Relaxed structures: P4/nmm PrOI(001) on P63/mmc MoSe2(0001)

3 cells of PrOI(001) on 5 of MoSe2(0001), with [110] along [1-100]; the film is strained by −1.2% and −5.0% in the plane and +6.7% along its normal. The learned potential PET-MAD placed the film on the substrate, for up to three pairs of terminations. DFT then relaxed up to 6 Å on each side of the interface, with the rest of the substrate held and the rest of the film rigid, and the same atoms of each slab alone.

The interface (12 I, 20 Mo, 12 O, 12 Pr and 40 Se atoms), relaxed in r2SCAN+rVV10:
96
Lattice="0 5.733 0 -8.2749 -2.8665 0 0 0 57.6" pbc="T T F"
Se -6.615 -1.911 7.299
Se -8.27 0.955 7.299
Se -4.96 0.955 7.299
Se -1.65 0.955 7.299
Se -3.305 3.822 7.299
Mo -8.272 -0.956 8.954
Mo -4.962 -0.956 8.954
Mo -6.617 1.91 8.954
Mo -3.307 1.91 8.954
Mo -1.652 4.777 8.954
Se -6.617 -1.912 10.603
Se -8.273 0.954 10.603
Se -4.963 0.954 10.603
Se -1.653 0.954 10.603
Se -3.308 3.821 10.603
Se -4.965 -0.956 13.887
Se -6.62 1.911 13.887
Se -3.31 1.911 13.887
Se 0 1.911 13.887
Se -1.655 4.777 13.887
Mo -6.62 -1.911 15.547
Mo -4.965 0.956 15.547
Mo -1.655 0.956 15.547
Mo -3.31 3.822 15.547
Mo 0 3.822 15.547
Se -4.965 -0.956 17.206
Se -6.62 1.911 17.206
Se -3.31 1.911 17.206
Se 0 1.911 17.206
Se -1.655 4.777 17.206
Se -6.62 -1.911 20.45
Se -4.965 0.956 20.45
Se -1.655 0.956 20.45
Se -3.31 3.822 20.45
Se 0 3.822 20.45
Mo -4.965 -0.956 22.11
Mo -6.62 1.911 22.11
Mo -3.31 1.911 22.11
Mo 0 1.911 22.11
Mo -1.655 4.777 22.11
Se -6.62 -1.911 23.769
Se -4.965 0.956 23.769
Se -1.655 0.956 23.769
Se -3.31 3.822 23.769
Se 0 3.822 23.769
Se -8.273 -0.929 27.028
Se -4.958 -0.929 27.028
Se -6.615 1.938 27.027
Se -3.304 1.935 27.031
Se -1.653 4.801 27.031
Mo -6.616 -1.88 28.681
Mo -8.271 0.983 28.684
Mo -4.961 0.982 28.685
Mo -1.649 0.979 28.688
Mo -3.307 3.845 28.688
Se -8.268 -0.926 30.34
Se -4.963 -0.928 30.341
Se -6.616 1.947 30.336
Se -3.304 1.929 30.343
Se -1.652 4.796 30.343
I -6.556 0.524 33.93
I -1.04 0.54 33.93
I -3.797 3.409 33.93
Pr -3.797 0.535 35.873
Pr -6.556 3.403 35.873
Pr -1.04 3.402 35.873
O -7.935 -0.898 37.11
O -5.177 -0.898 37.11
O -7.935 1.969 37.109
O -5.177 1.969 37.108
O -2.418 1.969 37.109
O -2.418 4.836 37.109
Pr -6.556 0.536 38.347
Pr -1.039 0.536 38.347
Pr -3.798 3.402 38.347
I -3.797 0.532 40.296
I -6.555 3.398 40.296
I -1.039 3.398 40.296
I -6.557 0.533 43.777
I -1.04 0.533 43.777
I -3.798 3.399 43.777
Pr -3.798 0.534 45.728
Pr -6.556 3.401 45.728
Pr -1.04 3.401 45.728
O -7.934 -0.902 46.998
O -5.177 -0.903 46.994
O -7.935 1.963 46.994
O -5.176 1.964 46.998
O -2.419 1.963 46.994
O -2.417 4.831 46.998
Pr -6.558 0.528 48.26
Pr -1.041 0.528 48.26
Pr -3.799 3.395 48.26
I -3.799 0.526 50.244
I -6.557 3.393 50.244
I -1.04 3.393 50.244

The strained slab of P4/nmm PrOI(001) alone (12 I, 12 O and 12 Pr atoms), relaxed in r2SCAN+rVV10:
36
Lattice="0 5.733 0 -8.2749 -2.8665 0 0 0 30.24" pbc="T T F"
I -6.556 0.538 7.012
I -1.04 0.538 7.012
I -3.798 3.404 7.012
Pr -3.798 0.538 8.957
Pr -6.556 3.405 8.957
Pr -1.04 3.405 8.957
O -7.936 -0.895 10.194
O -5.177 -0.895 10.194
O -7.936 1.972 10.194
O -5.177 1.972 10.194
O -2.419 1.972 10.194
O -2.419 4.838 10.194
Pr -6.556 0.538 11.431
Pr -1.04 0.538 11.431
Pr -3.798 3.405 11.431
I -3.798 0.534 13.38
I -6.556 3.401 13.38
I -1.039 3.401 13.38
I -6.557 0.535 16.861
I -1.041 0.535 16.861
I -3.799 3.402 16.861
Pr -3.798 0.537 18.811
Pr -6.557 3.404 18.811
Pr -1.04 3.404 18.811
O -7.935 -0.9 20.082
O -5.178 -0.901 20.077
O -7.936 1.966 20.077
O -5.176 1.967 20.082
O -2.419 1.966 20.077
O -2.418 4.833 20.082
Pr -6.558 0.531 21.344
Pr -1.042 0.531 21.344
Pr -3.8 3.398 21.344
I -3.799 0.529 23.328
I -6.558 3.396 23.328
I -1.041 3.395 23.328
